Relaxed point defects in SrGa2O4 (P21/c)

Each is one defect in a periodic cell, named by the atoms that it adds and removes. Nearby atoms may have rearranged, and its site needn't be the most stable one. Unless it was free, the lattice is the bulk crystal's, which may come from another functional.

Ni in place of one Ga atom (Ga31NiO64Sr16, charge +2, atomic moments summing to 1 μB), relaxed in r2SCAN:
112
Lattice="8.3873 -8.9895 0.0021 -8.3873 -8.9895 -0.0021 -7.6436 0 -10.6633" pbc="T T T"
O -13.892 -9.754 -10.253
O -5.426 -9.67 -10.311
O -5.788 -12.888 -10.184
O -5.803 -3.896 -10.197
O -6.49 -6.761 -9.877
O -11.98 -5.993 -9.872
O -3.602 -5.997 -9.911
O -6.467 -15.772 -9.843
Ga -10.285 -5.345 -9.487
Ga -1.912 -5.338 -9.515
Ga -5.286 -5.472 -9.359
Ga -5.277 -14.466 -9.332
Ga -1.192 -8.396 -9.265
Sr -7.718 -2.597 -9.261
Ga -6.276 -17.472 -9.177
Sr -7.743 -11.617 -9.248
Sr -12.231 -11.309 -9.152
Sr -3.814 -11.269 -9.212
Ga -6.292 -8.462 -9.224
Ga -9.589 -8.422 -9.24
O -7.956 -9.15 -8.771
O 0.418 -9.116 -8.722
O -10.183 -12.745 -8.561
O -1.802 -12.739 -8.549
O -9.669 -6.738 -8.451
O -1.275 -6.718 -8.475
O -10.804 -9.478 -8.33
O -2.419 -9.436 -8.331
O -4.939 -5.07 -7.582
O -5.537 -17.236 -7.481
O -4.974 -14.123 -7.544
O -5.765 -11.258 -7.547
O -5.55 -8.241 -7.524
O -5.858 -2.235 -7.506
O -7.709 -4.505 -7.279
O -7.707 -13.47 -7.25
Sr -3.405 -6.904 -7.056
Sr -3.405 -15.89 -6.945
Ga -9.453 -12.966 -6.86
Ga -1.054 -12.98 -6.857
Sr 0.555 -7.005 -6.81
Ga -6.033 -12.898 -6.695
Sr -7.88 -7.014 -6.736
Ga -6.053 -3.908 -6.699
Ga -10.436 -9.904 -6.566
Ga -1.953 -9.869 -6.61
Ga -5.488 -9.776 -6.518
Ga 2.969 -9.782 -6.469
O -9.356 -11.299 -6.104
O -0.995 -11.314 -6.089
O -3.711 -10.015 -5.852
O -1.758 -14.29 -5.784
O -9.83 -8.332 -5.758
O -1.804 -5.304 -5.818
O -3.726 -1.068 -5.801
O -1.281 -8.38 -5.747
O -5.79 -12.714 -4.884
O -6.407 -9.615 -4.93
O -5.868 -3.672 -4.887
O 2.048 -9.491 -4.835
O -3.967 -7.988 -4.818
O 1.796 -6.742 -4.655
O -6.633 -6.658 -4.607
O -3.979 -16.313 -4.354
Ga -2.191 -8.206 -4.159
Ga -2.244 -17.135 -4.115
Ga -5.73 -8.13 -4.062
Ni 2.818 -8.05 -4.062
Ga -1.57 -14.068 -3.971
Ga -1.586 -5.101 -4.011
Sr -8.266 -11.04 -3.888
Sr 0.162 -10.979 -3.912
Ga 1.889 -5.052 -3.846
Ga -6.586 -4.996 -3.832
Sr -4.259 -11.076 -3.608
Sr -4.242 -2.118 -3.634
O 0.129 -4.627 -3.484
O 0.085 -13.459 -3.397
O -2.524 -3.788 -3.152
O -2.151 -0.71 -3.151
O -1.684 -15.712 -3.103
O -2.668 -12.87 -3.117
O -2.103 -9.733 -3.145
O -1.906 -6.718 -3.141
O 3.24 -8.702 -2.453
O -5.253 -8.584 -2.344
O -6.417 -11.295 -2.209
O 1.962 -11.301 -2.211
O -5.823 -5.26 -2.147
O 2.551 -5.284 -2.128
O -8.075 -8.857 -1.926
O 0.333 -8.83 -1.928
Sr 4.621 -6.69 -1.596
Ga 1.918 -9.622 -1.45
Ga -1.343 -9.507 -1.456
Sr -3.839 -6.748 -1.473
Ga -1.369 -0.512 -1.471
Sr 0.103 -15.368 -1.387
Ga -6.486 -9.619 -1.403
Sr 0.044 -6.37 -1.395
Ga -2.357 -12.507 -1.328
Ga -2.348 -3.52 -1.329
Ga -5.751 -12.675 -1.184
Ga 2.632 -12.674 -1.18
O 4.329 -11.979 -0.869
O -4.061 -11.981 -0.828
O -1.162 -11.208 -0.801
O -1.173 -2.208 -0.795
O -1.85 -14.088 -0.496
O -1.873 -5.103 -0.49
O -2.147 -8.25 -0.395
O 6.207 -8.251 -0.406

P in place of one O atom (Ga32O63PSr16, charge -1), loosely relaxed in r2SCAN:
112
Lattice="8.3873 -8.9895 0.0021 -8.3873 -8.9895 -0.0021 -7.6436 0 -10.6633" pbc="T T T"
O -5.667 -12.675 -10.161
O -14.015 -9.897 -10.205
O -5.442 -9.714 -10.231
O -5.802 -3.947 -10.233
O -3.527 -5.892 -10.003
O -11.919 -5.841 -9.97
O -6.4 -6.802 -9.882
P -7.008 -15.536 -9.697
Ga -10.16 -14.41 -9.534
Ga -10.213 -5.329 -9.502
Ga -5.206 -5.496 -9.401
Ga -5.213 -14.327 -9.339
Sr -7.711 -11.614 -9.263
Ga -9.585 -8.418 -9.263
Sr -7.706 -2.661 -9.342
Ga -6.254 -8.479 -9.154
Ga -1.218 -8.487 -9.218
Ga -6.377 -17.563 -9.113
Sr -12.226 -11.405 -9.078
Sr -3.833 -11.357 -9.06
O -7.952 -9.115 -8.762
O -10.037 -12.816 -8.56
O -1.668 -12.725 -8.567
O 0.32 -9.325 -8.618
O -9.677 -6.747 -8.451
O -10.762 -9.539 -8.393
O -1.427 -6.824 -8.395
O -2.483 -9.483 -8.298
O -4.681 -13.793 -7.597
O -4.858 -5.057 -7.634
O -5.932 -2.302 -7.572
O -5.482 -17.361 -7.455
O -5.951 -11.182 -7.516
O -5.549 -8.222 -7.439
O -7.673 -4.641 -7.21
O -7.621 -13.572 -7.061
Sr -3.451 -15.859 -7.016
Ga -0.989 -12.981 -6.851
Sr -3.406 -6.892 -6.91
Ga -9.355 -12.998 -6.823
Ga -6.025 -3.95 -6.751
Ga -5.969 -12.851 -6.681
Sr -7.911 -7.098 -6.677
Sr 0.485 -7.078 -6.724
Ga -10.411 -9.988 -6.624
Ga -2.024 -9.963 -6.576
Ga -5.394 -9.793 -6.46
Ga -5.377 -0.924 -6.479
O -9.229 -11.298 -6.143
O -0.907 -11.328 -6.074
O -3.681 -1.524 -6.023
O -3.713 -10.341 -5.927
O -1.785 -14.287 -5.831
O -9.83 -8.419 -5.809
O -1.781 -5.282 -5.771
O -1.409 -8.426 -5.719
O -5.751 -3.748 -4.951
O -5.777 -12.699 -4.858
O 2.133 -9.633 -4.866
O -6.278 -9.539 -4.851
O -4.014 -16.575 -4.712
O -3.98 -7.504 -4.53
O 1.56 -6.701 -4.494
O -6.867 -6.688 -4.405
Ga -2.33 -17.139 -4.212
Ga -2.276 -8.141 -4.123
Ga 2.715 -8.055 -4.066
Ga -1.611 -14.021 -4.03
Ga -5.666 -8.018 -3.983
Ga -1.548 -5.094 -3.963
Sr -8.18 -10.911 -3.906
Sr 0.174 -10.867 -3.898
Ga -6.585 -4.939 -3.876
Ga 1.789 -4.998 -3.85
Sr -4.238 -2.142 -3.686
Sr -4.257 -11.075 -3.648
O 0.062 -13.37 -3.523
O 0.082 -4.409 -3.414
O -1.782 -15.695 -3.213
O -2.206 -0.697 -3.191
O -2.692 -12.863 -3.118
O -2.17 -9.695 -3.128
O -1.669 -6.739 -3.098
O -2.713 -3.98 -3.083
O 3.105 -8.473 -2.303
O -6.367 -11.233 -2.208
O 2.025 -11.22 -2.226
O -5.339 -8.436 -2.205
O 2.561 -5.22 -2.159
O -5.822 -5.14 -2.186
O -8.119 -8.935 -2.025
O 0.307 -8.879 -1.889
Sr 0.193 -15.441 -1.815
Sr 4.619 -6.681 -1.586
Sr -3.784 -6.616 -1.601
Ga -1.42 -0.521 -1.501
Ga 1.949 -9.567 -1.376
Ga -1.386 -9.496 -1.449
Sr 0.18 -6.394 -1.434
Ga -2.371 -12.521 -1.317
Ga -6.513 -9.582 -1.344
Ga -2.329 -3.534 -1.326
Ga -5.731 -12.633 -1.195
Ga 2.689 -12.581 -1.172
O -1.116 -2.229 -0.903
O -4.05 -11.95 -0.793
O 4.396 -11.924 -0.81
O -1.189 -11.203 -0.8
O -1.841 -14.126 -0.578
O -1.73 -5.076 -0.469
O 6.13 -8.347 -0.372
O -2.185 -8.222 -0.405

P in place of one O atom (Ga32O63PSr16, charge +1), loosely relaxed in r2SCAN:
112
Lattice="8.3873 -8.9895 0.0021 -8.3873 -8.9895 -0.0021 -7.6436 0 -10.6633" pbc="T T T"
O -5.909 -12.95 -10.165
O -13.775 -9.749 -10.248
O -5.538 -9.706 -10.233
O -5.797 -3.887 -10.165
O -6.414 -6.735 -9.982
O -6.4 -15.826 -9.887
Sr -3.204 -10.57 -9.909
O -3.529 -6.042 -9.823
O -12.005 -5.892 -9.729
Ga -10.253 -14.258 -9.528
Ga -10.284 -5.261 -9.461
Sr -7.758 -11.554 -9.368
Ga -5.24 -5.464 -9.349
Ga -6.212 -17.504 -9.171
Ga -5.343 -14.453 -9.236
Ga -9.594 -8.386 -9.249
Ga -6.312 -8.38 -9.198
Ga -1.081 -8.272 -9.215
Sr -7.713 -2.628 -9.233
Sr -12.231 -11.329 -9.037
O -7.957 -9.112 -8.756
O 0.463 -9.148 -8.82
O -10.128 -12.688 -8.57
O -1.667 -12.652 -8.575
O -9.646 -6.696 -8.485
O -1.076 -6.587 -8.495
O -10.797 -9.431 -8.332
O -2.343 -9.17 -8.158
O -4.802 -4.987 -7.606
O -5.511 -17.324 -7.464
O -5.64 -7.952 -7.51
O -5.913 -2.286 -7.547
O -5.312 -14.484 -7.383
O -7.59 -13.15 -7.371
O -7.64 -4.649 -7.279
P -4.426 -11.232 -7.234
Sr -3.279 -6.856 -7.082
Sr -3.4 -15.931 -6.961
Ga -0.943 -12.954 -6.865
Ga -9.352 -12.876 -6.883
Sr 0.737 -6.857 -6.758
Sr -7.962 -7.043 -6.658
Ga -6.025 -3.944 -6.708
Ga -5.903 -12.903 -6.615
Ga -1.737 -9.996 -6.629
Ga -10.443 -9.916 -6.572
Ga -5.418 -0.895 -6.466
Ga -5.428 -9.389 -6.394
O -0.468 -11.257 -6.312
O -9.299 -11.244 -6.084
O -3.199 -11.169 -6.097
O -3.714 -1.408 -5.964
O -1.572 -5.306 -5.863
O -1.749 -14.227 -5.81
O -9.871 -8.349 -5.753
O -1.306 -8.476 -5.665
O -4.149 -8.358 -5.061
O -6.582 -9.49 -4.941
O -5.841 -3.698 -4.89
O -6.019 -12.746 -4.775
O 2.157 -9.617 -4.828
O -6.685 -6.616 -4.565
O -3.98 -16.474 -4.537
O 1.524 -6.765 -4.425
Ga -2.409 -8.282 -4.217
Ga -2.291 -17.118 -4.111
Ga -1.601 -14.069 -3.981
Ga -5.776 -8.079 -4.035
Ga 2.743 -8.064 -4.007
Ga -1.607 -5.139 -4.032
Sr -8.269 -11.054 -3.892
Sr 0.203 -10.882 -3.944
Sr -4.317 -11.155 -3.759
Ga -6.634 -4.948 -3.825
Ga 1.732 -5.095 -3.717
Sr -4.289 -2.102 -3.65
O 0.032 -13.379 -3.435
O -2.197 -6.736 -3.256
O -2.559 -3.781 -3.259
O -2.263 -9.781 -3.158
O -0.002 -4.622 -3.246
O -1.675 -15.71 -3.091
O -2.778 -12.939 -3.122
O -2.151 -0.697 -3.124
O -5.291 -8.501 -2.327
O -6.393 -11.248 -2.195
O 3.106 -8.562 -2.244
O 1.898 -11.27 -2.138
O -5.936 -5.258 -2.118
O 2.543 -5.254 -2.061
O 0.215 -8.88 -1.962
O -8.113 -8.84 -1.751
Sr 4.572 -6.677 -1.571
Ga -1.466 -9.532 -1.497
Sr 0.164 -15.315 -1.398
Ga -2.406 -12.53 -1.36
Ga -6.466 -9.586 -1.37
Ga 1.826 -9.571 -1.395
Sr -3.934 -6.704 -1.368
Sr -0.012 -6.448 -1.411
Ga -2.353 -3.602 -1.444
Ga -1.409 -0.52 -1.433
Ga 2.535 -12.678 -1.132
Ga -5.756 -12.639 -1.149
O 4.287 -12.117 -1.042
O -1.228 -11.222 -0.842
O -4.06 -12.049 -0.714
O -1.383 -2.217 -0.701
O -1.836 -14.098 -0.526
O -1.938 -5.15 -0.525
O -2.183 -8.243 -0.408
O 5.955 -8.467 -0.286

P in place of one O atom (Ga32O63PSr16, charge +3), loosely relaxed in r2SCAN:
112
Lattice="8.3873 -8.9895 0.0021 -8.3873 -8.9895 -0.0021 -7.6436 0 -10.6633" pbc="T T T"
O -5.906 -13.086 -10.254
O -4.871 -9.24 -10.248
O -5.861 -3.943 -10.166
O -13.848 -9.625 -10.125
O -11.894 -5.811 -9.989
P -0.28 -7.599 -9.864
Ga -3.218 -8.399 -9.75
O -3.624 -6.483 -9.789
O -6.564 -6.76 -9.718
Ga -2.087 -5.267 -9.674
Ga -10.151 -5.413 -9.501
Ga -5.255 -14.647 -9.376
Sr -7.865 -11.78 -9.267
Ga -9.52 -8.492 -9.332
Ga -5.336 -5.504 -9.308
Sr -7.752 -2.43 -9.251
Ga -5.929 -17.075 -9.199
Ga -6.246 -8.473 -9.151
Sr -12.249 -11.345 -8.979
O -7.854 -9.294 -9.036
O 0.439 -8.695 -8.981
Sr -3.846 -11.731 -8.889
O -1.182 -6.821 -8.816
O -1.637 -12.802 -8.555
O -10.247 -12.908 -8.467
O -9.645 -6.847 -8.459
O -10.617 -9.638 -8.404
O -2.653 -9.485 -8.432
O -4.842 -13.92 -7.661
O -4.778 -4.918 -7.656
O -6.022 -11.236 -7.586
O -5.504 -8.251 -7.453
O -5.956 -2.178 -7.547
O -5.5 -17.185 -7.382
O -7.705 -13.657 -7.281
O -7.608 -4.59 -7.229
Sr -3.349 -15.752 -6.902
Ga -0.907 -12.91 -6.855
Ga -9.394 -13.031 -6.803
Ga -6.093 -12.912 -6.743
Ga -2.064 -9.901 -6.71
Sr -7.86 -7.033 -6.709
Sr -3.453 -6.768 -6.746
Ga -6.002 -3.848 -6.745
Ga -10.336 -9.981 -6.611
Sr 0.488 -7.118 -6.634
Ga -5.389 -9.863 -6.523
Ga -5.34 -0.809 -6.485
O -0.76 -11.148 -6.33
O -9.208 -11.345 -6.112
O -3.693 -10.531 -6.117
O -3.651 -1.417 -6.041
O -1.505 -8.355 -5.858
O -1.706 -14.172 -5.783
O -9.745 -8.422 -5.78
O -1.709 -5.337 -5.718
O -5.896 -12.669 -4.926
O -5.802 -3.636 -4.937
O -6.151 -9.575 -4.848
O 2.24 -9.528 -4.838
O -3.852 -16.361 -4.543
O -3.912 -7.561 -4.482
O 1.625 -6.669 -4.52
O -6.752 -6.635 -4.534
Ga -2.181 -17.107 -4.163
Ga -2.188 -8.162 -4.139
Ga 2.845 -7.96 -4.062
Ga -1.475 -14.033 -3.978
Sr 0.33 -10.856 -3.987
Ga -5.637 -7.998 -3.999
Sr -8.067 -10.891 -3.928
Ga -1.532 -5.079 -3.896
Ga 1.745 -4.97 -3.85
Ga -6.547 -4.928 -3.887
Sr -4.164 -11.156 -3.828
Sr -4.182 -2.146 -3.704
O 0.126 -13.3 -3.439
O 0.076 -4.33 -3.391
O -1.521 -15.708 -3.152
O -1.986 -9.752 -3.21
O -1.552 -6.773 -3.123
O -2.175 -0.664 -3.13
O -2.765 -13.047 -3.038
O -2.748 -4.023 -3.005
O 3.25 -8.357 -2.288
O -5.451 -8.249 -2.176
O 2.506 -5.193 -2.161
O -5.77 -5.141 -2.215
O -6.044 -11.169 -2.066
O 2.094 -11.172 -2.104
Sr -3.723 -15.358 -1.944
O -8.116 -8.909 -1.8
O 0.42 -8.871 -1.684
Sr -3.703 -6.587 -1.651
Sr 0.38 -15.339 -1.601
Ga -1.31 -9.508 -1.471
Ga -1.415 -0.557 -1.46
Ga 2.122 -9.477 -1.39
Sr 0.188 -6.38 -1.37
Ga -2.312 -12.604 -1.3
Ga -6.428 -9.517 -1.286
Ga -2.379 -3.553 -1.238
Ga -5.719 -12.691 -1.099
Ga 2.687 -12.639 -1.13
O -1.328 -11.202 -0.753
O -1.195 -2.221 -0.788
O 4.35 -11.968 -0.651
O -1.715 -14.178 -0.497
O -2.185 -8.255 -0.462
O -1.729 -5.113 -0.477
O -3.966 -12.789 -0.365
O 6.086 -8.366 -0.134

P in place of one O atom (Ga32O63PSr16, atomic moments summing to 0.5 μB), loosely relaxed in r2SCAN:
112
Lattice="8.3873 -8.9895 0.0021 -8.3873 -8.9895 -0.0021 -7.6436 0 -10.6633" pbc="T T T"
O -13.959 -9.837 -10.211
O -5.495 -9.732 -10.232
O -5.761 -3.934 -10.202
O -5.673 -12.685 -10.137
O -11.954 -5.882 -9.955
O -6.391 -6.789 -9.891
O -3.502 -6.007 -9.897
P -6.946 -15.561 -9.761
Ga -10.162 -14.384 -9.552
Ga -10.243 -5.326 -9.501
Ga -5.195 -5.498 -9.379
Ga -5.175 -14.272 -9.266
Sr -7.713 -11.544 -9.279
Ga -9.593 -8.405 -9.264
Sr -7.716 -2.712 -9.328
Ga -6.26 -8.462 -9.155
Ga -1.203 -8.481 -9.24
Ga -6.374 -17.629 -9.059
Sr -12.214 -11.394 -9.068
Sr -3.83 -11.285 -9.074
O -7.959 -9.079 -8.739
O -10.048 -12.807 -8.575
O -1.706 -12.718 -8.569
O 0.321 -9.342 -8.63
O -1.194 -6.775 -8.464
O -9.691 -6.735 -8.452
O -10.763 -9.526 -8.38
O -2.494 -9.394 -8.286
O -4.851 -5.053 -7.613
O -5.918 -2.28 -7.566
O -4.68 -13.814 -7.535
O -5.956 -11.184 -7.521
O -5.531 -8.216 -7.452
O -5.513 -17.338 -7.423
O -7.59 -13.626 -7.202
O -7.673 -4.606 -7.249
Sr -3.422 -15.887 -6.992
Sr -3.356 -6.907 -6.983
Ga -9.317 -13.026 -6.866
Ga -0.996 -12.976 -6.862
Ga -5.993 -12.843 -6.676
Sr -7.915 -7.079 -6.68
Ga -6.023 -3.938 -6.745
Ga -10.385 -10.003 -6.624
Ga -2.032 -9.959 -6.579
Sr 0.479 -7.13 -6.599
Ga -5.398 -9.785 -6.473
Ga -5.363 -0.919 -6.452
O -9.197 -11.329 -6.175
O -0.909 -11.32 -6.092
O -3.719 -10.361 -5.955
O -3.664 -1.505 -6.002
O -1.769 -14.296 -5.844
O -9.808 -8.44 -5.793
O -1.696 -5.323 -5.791
O -1.423 -8.422 -5.724
O -5.847 -12.68 -4.856
O 2.113 -9.617 -4.864
O -6.273 -9.533 -4.86
O -5.779 -3.732 -4.939
O -4.015 -16.603 -4.708
O -3.993 -7.483 -4.586
O -6.889 -6.682 -4.397
O 1.559 -6.704 -4.436
Ga -2.328 -17.162 -4.207
Ga -2.308 -8.13 -4.135
Ga -1.637 -14.02 -4.044
Ga 2.722 -8.063 -4.037
Ga -5.667 -8.001 -4.006
Ga -1.549 -5.095 -3.972
Sr -8.168 -10.909 -3.928
Sr 0.163 -10.877 -3.898
Ga -6.603 -4.936 -3.867
Ga 1.78 -4.991 -3.818
Sr -4.271 -11.068 -3.67
Sr -4.241 -2.139 -3.67
O 0.036 -13.378 -3.516
O 0.071 -4.405 -3.393
O -1.814 -15.694 -3.222
O -2.18 -0.721 -3.191
O -2.718 -12.862 -3.134
O -2.198 -9.687 -3.147
O -1.683 -6.739 -3.109
O -2.727 -3.989 -3.092
O 3.122 -8.499 -2.284
O -6.365 -11.233 -2.197
O 2.012 -11.235 -2.217
O -5.329 -8.434 -2.227
O -5.871 -5.161 -2.156
O 2.561 -5.216 -2.137
O -8.114 -8.91 -1.973
Sr 0.12 -15.43 -1.867
O 0.298 -8.88 -1.915
Sr 4.605 -6.687 -1.566
Sr -3.779 -6.607 -1.615
Ga -1.403 -9.486 -1.475
Ga -1.415 -0.537 -1.497
Ga -6.497 -9.577 -1.358
Ga 1.928 -9.574 -1.382
Sr 0.157 -6.406 -1.432
Ga -2.364 -12.515 -1.342
Ga -2.338 -3.542 -1.334
Ga -5.724 -12.627 -1.182
Ga 2.673 -12.592 -1.162
O -1.134 -2.239 -0.876
O -4.036 -11.982 -0.765
O 4.382 -11.95 -0.8
O -1.183 -11.197 -0.835
O -1.837 -14.125 -0.591
O -1.765 -5.089 -0.47
O 6.141 -8.342 -0.383
O -2.184 -8.218 -0.41

P in place of one O atom (Ga32O63PSr16, charge +2, atomic moments summing to 0.7 μB), loosely relaxed in r2SCAN:
112
Lattice="8.3873 -8.9895 0.0021 -8.3873 -8.9895 -0.0021 -7.6436 0 -10.6633" pbc="T T T"
O -5.895 -13.108 -10.255
O -5.157 -9.559 -10.184
O -5.867 -3.936 -10.154
O -13.795 -9.614 -10.146
Ga -3.235 -8.573 -9.952
O -11.872 -5.741 -10.034
P -0.155 -7.566 -9.826
O -6.507 -6.791 -9.762
O -3.583 -6.353 -9.76
Ga -2.021 -5.277 -9.63
Ga -10.139 -5.373 -9.508
Ga -5.22 -14.66 -9.373
Sr -7.822 -11.733 -9.282
Ga -9.573 -8.456 -9.303
Ga -5.29 -5.508 -9.33
Ga -5.862 -17.083 -9.172
Sr -7.739 -2.429 -9.245
Ga -6.291 -8.502 -9.125
Sr -12.247 -11.358 -8.98
Sr -3.871 -11.721 -8.909
O -7.941 -9.247 -8.91
O 0.553 -8.667 -8.914
O -1.08 -6.791 -8.79
O -1.616 -12.766 -8.558
O -10.186 -12.855 -8.49
O -10.719 -9.556 -8.37
O -2.678 -9.466 -8.448
O -9.668 -6.8 -8.444
O -4.808 -13.918 -7.659
O -6.02 -11.246 -7.564
O -4.783 -4.932 -7.643
O -5.952 -2.192 -7.535
O -5.449 -17.199 -7.351
O -5.561 -8.247 -7.424
O -7.683 -13.657 -7.271
O -7.611 -4.606 -7.196
Sr -3.348 -15.768 -6.866
Sr -3.411 -6.835 -6.899
Ga -9.371 -13.016 -6.812
Ga -0.908 -12.915 -6.845
Ga -6.068 -12.924 -6.737
Ga -2.069 -9.915 -6.739
Sr -7.866 -7.052 -6.692
Ga -5.992 -3.87 -6.733
Ga -10.359 -9.972 -6.602
Sr 0.501 -7.13 -6.629
Ga -5.394 -9.859 -6.515
Ga -5.335 -0.83 -6.465
O -0.768 -11.155 -6.318
O -9.21 -11.326 -6.118
O -3.697 -10.514 -6.102
O -3.653 -1.439 -5.996
O -1.489 -8.379 -5.868
O -1.728 -14.165 -5.773
O -9.777 -8.411 -5.759
O -1.711 -5.343 -5.762
O -5.874 -12.691 -4.918
O -5.792 -3.65 -4.925
O -6.168 -9.577 -4.846
O 2.212 -9.544 -4.838
O -3.933 -7.537 -4.597
O -3.889 -16.4 -4.5
O -6.799 -6.654 -4.481
O 1.607 -6.678 -4.5
Ga -2.235 -8.157 -4.18
Ga -2.202 -17.107 -4.132
Ga -1.508 -14.022 -3.964
Sr 0.291 -10.837 -3.964
Ga -5.624 -7.994 -4.02
Ga 2.8 -7.986 -4.025
Sr -8.076 -10.887 -3.919
Ga -1.547 -5.084 -3.938
Ga -6.563 -4.928 -3.884
Sr -4.191 -11.133 -3.806
Ga 1.741 -4.973 -3.844
Sr -4.198 -2.135 -3.663
O 0.107 -13.294 -3.447
O 0.061 -4.336 -3.425
O -2.07 -9.732 -3.212
O -1.586 -6.774 -3.154
O -1.567 -15.693 -3.129
O -2.144 -0.659 -3.095
O -2.781 -13.018 -3.042
O -2.744 -4.024 -3.021
O 3.153 -8.387 -2.25
O -5.296 -8.331 -2.227
O -5.777 -5.161 -2.212
O -6.108 -11.179 -2.095
O 2.072 -11.223 -2.129
O 2.48 -5.197 -2.145
O -8.021 -8.87 -1.858
Sr 4.617 -6.407 -1.863
O 0.361 -8.914 -1.802
Sr -3.688 -6.556 -1.665
Sr 0.35 -15.29 -1.61
Ga -1.369 -9.491 -1.486
Ga -1.301 -0.535 -1.459
Ga 2.035 -9.544 -1.357
Sr 0.184 -6.417 -1.392
Ga -2.349 -12.571 -1.299
Ga -6.36 -9.507 -1.309
Ga -2.343 -3.537 -1.263
Ga 2.701 -12.654 -1.13
Ga 2.64 -3.684 -1.099
O -1.336 -11.178 -0.758
O -1.122 -2.228 -0.83
O 4.373 -11.962 -0.687
O -1.742 -14.148 -0.508
O -1.697 -5.094 -0.483
O -4.001 -12.641 -0.414
O -2.178 -8.218 -0.444
O 6.37 -8.351 -0.105

Na in place of one Sr atom (Ga32NaO64Sr15, charge +1), loosely relaxed in r2SCAN:
112
Lattice="8.3873 -8.9895 0.0021 -8.3873 -8.9895 -0.0021 -7.6436 0 -10.6633" pbc="T T T"
O -3.707 -13.846 -10.466
O -6.269 -13.094 -10.402
O -13.923 -9.859 -10.239
O -5.744 -9.887 -10.151
O -5.904 -3.897 -10.195
O -6.009 -15.899 -10.004
O -3.633 -5.881 -10.034
O -6.427 -6.832 -9.854
Ga -10.328 -5.071 -9.697
Ga -1.946 -5.361 -9.518
Ga -5.308 -14.328 -9.402
Ga -9.711 -8.344 -9.384
Ga -5.308 -5.469 -9.392
Sr -7.755 -11.466 -9.268
Ga -1.195 -8.383 -9.347
Sr -7.776 -2.545 -9.274
Ga -6.178 -17.511 -9.159
Sr -12.292 -11.426 -9.054
Ga -6.3 -8.496 -9.089
Na -3.952 -11.213 -9.025
O 0.444 -9.009 -8.797
O -10.228 -6.656 -8.758
O -8.092 -8.917 -8.692
O -10.182 -12.778 -8.563
O -1.705 -12.644 -8.573
O -10.833 -9.507 -8.482
O -1.37 -6.777 -8.476
O -2.233 -9.701 -8.413
O -3.588 -9.021 -8.19
O -4.866 -4.939 -7.658
O -4.912 -14.061 -7.642
O -5.882 -11.246 -7.558
O -6.035 -2.232 -7.521
O -5.553 -17.267 -7.414
O -5.69 -8.198 -7.358
O -7.675 -13.606 -7.336
O -7.698 -4.681 -7.321
Ga -9.363 -12.977 -6.918
Ga -1 -13.024 -6.894
Sr -3.479 -6.838 -6.935
Sr -3.476 -15.854 -6.848
Ga -6.065 -12.887 -6.753
Sr -7.957 -7.114 -6.756
Ga -6.109 -3.925 -6.756
Ga -10.414 -9.959 -6.735
Sr 0.462 -7.097 -6.724
Ga -5.161 -9.834 -6.607
Ga -1.965 -10.093 -6.544
Ga -5.401 -0.87 -6.464
O -0.711 -11.357 -6.164
O -9.226 -11.278 -6.238
O -3.689 -1.501 -6.127
O -3.594 -10.555 -5.897
O -1.746 -14.296 -5.792
O -1.428 -8.465 -5.845
O -9.894 -8.41 -5.84
O -1.687 -5.3 -5.83
O -6.095 -12.712 -4.904
O -6.049 -9.633 -4.929
O -5.922 -3.743 -4.928
O 2.229 -9.63 -4.783
O -6.788 -6.772 -4.602
O -4.008 -16.532 -4.488
O -3.894 -7.454 -4.53
O 1.459 -6.702 -4.415
Ga -2.287 -17.176 -4.171
Ga -2.251 -8.263 -4.204
Sr -8.018 -10.775 -4.137
Ga -5.588 -8.066 -4.073
Ga -1.557 -14.126 -3.962
Sr 0.333 -11.007 -3.958
Ga -1.628 -5.248 -4.033
Ga 2.679 -8.035 -3.942
Ga -6.639 -5.093 -3.904
Ga 1.644 -4.988 -3.762
Sr -4.102 -2.31 -3.843
Sr -4.281 -11.189 -3.656
O 0.076 -13.443 -3.391
O -2.108 -0.803 -3.257
O -1.624 -15.801 -3.151
O -2.153 -9.832 -3.245
O -1.55 -6.878 -3.191
O -0.134 -4.358 -3.192
O -2.784 -13.089 -3.064
O -2.78 -4.201 -2.989
O -5.234 -8.528 -2.296
O -5.828 -5.334 -2.254
O -6.444 -11.261 -2.224
O 2.913 -8.325 -2.122
O 2.443 -5.217 -2.124
O 0.361 -9.266 -2.044
O 2.697 -11.332 -1.926
O -8.065 -8.855 -1.924
Sr -3.702 -6.636 -1.75
Sr 4.605 -6.606 -1.67
Ga -1.43 -3.816 -1.741
Ga -1.396 -9.65 -1.555
Ga -1.358 -0.538 -1.568
Sr 0.17 -15.358 -1.365
Ga -6.446 -9.584 -1.391
Sr 0.277 -6.776 -1.447
Ga -2.425 -12.605 -1.301
Ga 2.016 -9.705 -1.295
Ga 2.569 -3.642 -1.152
Ga 2.645 -12.934 -1.061
O -1.179 -2.251 -0.895
O -4.106 -12.022 -0.792
O -1.268 -11.295 -0.79
O -2.068 -8.256 -0.562
O -1.851 -14.178 -0.491
O 6.147 -8.34 -0.476
O -1.567 -5.17 -0.519
